Relaxed surfaces of CuCdAlS3 (Cm)

Miller indices refer to the conventional cell with roughly a = 12.9 Å, b = 3.9 Å, c = 5.5 Å, beta = 115.3°. A slab's termination, or an adsorbate's site, needn't be the most stable one. Unless it was free, the lattice is the bulk crystal's, which may come from another functional.

A (010) slab (6 Al, 6 Cd, 6 Cu and 18 S atoms), relaxed in r2SCAN:
36
Lattice="5.5311 0 0 0.0449 11.5769 0 0 0 23.965" pbc="T T F"
S 4.08 5.868 6.87
S 4.359 9.497 6.955
S 3.937 1.674 7.21
Cd 5.192 3.753 7.54
Al 5.079 7.597 7.733
Cu 5.153 11.422 7.764
Cu 3.091 5.802 8.921
Cd 2.785 9.692 8.908
Al 2.698 1.824 9.044
S 1.667 3.858 9.035
S 1.279 0.098 9.187
S 1.27 7.51 9.186
S 3.998 1.775 11.003
Cd 0.031 3.86 11.016
S 4.063 5.901 10.983
S 4.36 9.576 10.975
Al 5.48 7.633 11.09
Cu 5.565 11.56 11.077
Al 2.692 1.845 12.875
Cu 2.777 5.772 12.888
Cd 2.819 9.648 12.949
S 1.275 0.113 12.982
S 1.572 3.788 12.99
S 1.255 7.564 12.962
S 4.014 1.721 14.779
S 4.067 5.887 14.778
Al 5.486 7.613 14.921
S 4.455 9.647 14.93
Cu 0.303 0.013 15.044
Cd 5.528 3.904 15.057
Al 2.291 1.809 16.232
Cu 2.365 5.634 16.201
Cd 2.449 9.541 16.425
S 1.194 7.463 16.755
S 1.571 3.709 17.01
S 1.292 0.079 17.095

A (100) slab (3 Al, 3 Cd, 3 Cu and 9 S atoms), relaxed in r2SCAN with the first 6 atoms held:
18
Lattice="3.834 0 0 0 5.5311 0 0 0 29.7889" pbc="T T F"
Cu 1.917 2.78 12.978
S 0 4.014 13.074
S 1.917 1.201 14.711
Al 0 5.412 14.8
Cd 1.917 2.712 16.81
S 0 4.359 16.779
S 1.917 1.239 7.208
Cu 0 0.257 7.729
Al 1.917 2.537 8.965
S 0 3.872 8.956
S 1.917 1.556 11.019
Cd 0 5.446 10.973
Cu 0 0.054 18.732
S 1.917 1.271 18.91
S 0 3.964 20.447
Al 1.917 2.668 20.628
Cd 0 0.213 22.201
S 1.917 1.741 22.679

A (11-2) slab (5 Al, 5 Cd, 5 Cu and 15 S atoms), relaxed in r2SCAN with the first 11 atoms held:
30
Lattice="6.6862 0 0 -2.2186 8.3326 0 0 0 24.6298" pbc="T T F"
S 0.969 7.345 10.361
S 4.342 5.782 10.764
Al -1.177 7.796 10.83
S 1.221 3.824 11.597
Cu 2.194 5.886 11.697
Cd 5.539 4.137 12.36
S 4.287 1.951 12.565
S 0.973 0.388 12.967
Al 2.141 2.403 13.033
S 2.32 6.763 13.8
Cu 5.512 0.492 13.9
S 3.452 6.192 7.058
S -0.261 4.204 7.84
Cd 1.282 6.011 8.206
Cu 4.076 7.886 8.155
Al 4.418 4.775 8.547
S 3.202 2.92 8.58
Cu 1.096 3.189 9.341
S 0.15 1.044 9.56
Cd 4.329 1.28 9.99
Cd -0.026 7.082 14.533
S 5.302 4.969 14.767
S 2.027 3.301 15.193
Al 3.146 5.347 15.305
Cu -0.162 3.302 15.496
S 5.556 1.462 16.194
Cd 3.116 1.407 16.395
Al 4.203 7.875 16.799
S -0.315 7.753 17.082
S 3.012 6.161 17.371

A (51-2) slab (6 Al, 6 Cd, 6 Cu and 18 S atoms), relaxed in r2SCAN with the first 12 atoms held:
36
Lattice="6.7048 0 0 -0.1075 9.4541 0 0 0 24.3711" pbc="T T F"
S -0.071 7.182 11.063
Cu 6.693 0.005 11.215
Cd 4.365 3.204 11.171
S 1.924 4.06 11.172
Al 2 6.388 11.171
S 4.474 0.687 11.372
S 1.133 0.85 13
Al 3.204 0.056 13.108
Cd 5.461 6.326 13.107
S 3.021 7.182 13.109
Cu 1.085 3.127 13.152
S 5.571 3.809 13.308
S 6.339 7.378 7.091
S 4.394 0.902 7.17
S 2.064 3.733 7.339
Cd 1.651 6.13 7.706
Al 6.112 9.402 7.839
Cu 4.104 2.987 7.929
S 5.557 4.147 9.142
Cu 5.596 6.483 9.106
Cd 3.239 0.06 9.242
Al 0.922 3.301 9.183
S 0.849 0.976 9.312
S 3.28 6.995 9.412
S 2.265 4.077 14.857
S 4.264 0.808 15.016
Al 4.272 3.116 15.019
Cd 0.109 0.037 15.243
Cu 2.371 6.313 15.321
S -0.054 6.928 15.284
Al 4.934 6.111 16.432
Cd 0.879 3.003 16.603
Cu 2.806 9.292 16.573
S 5.196 3.928 16.944
S 3.239 7.185 17.203
S 1.082 0.745 17.42
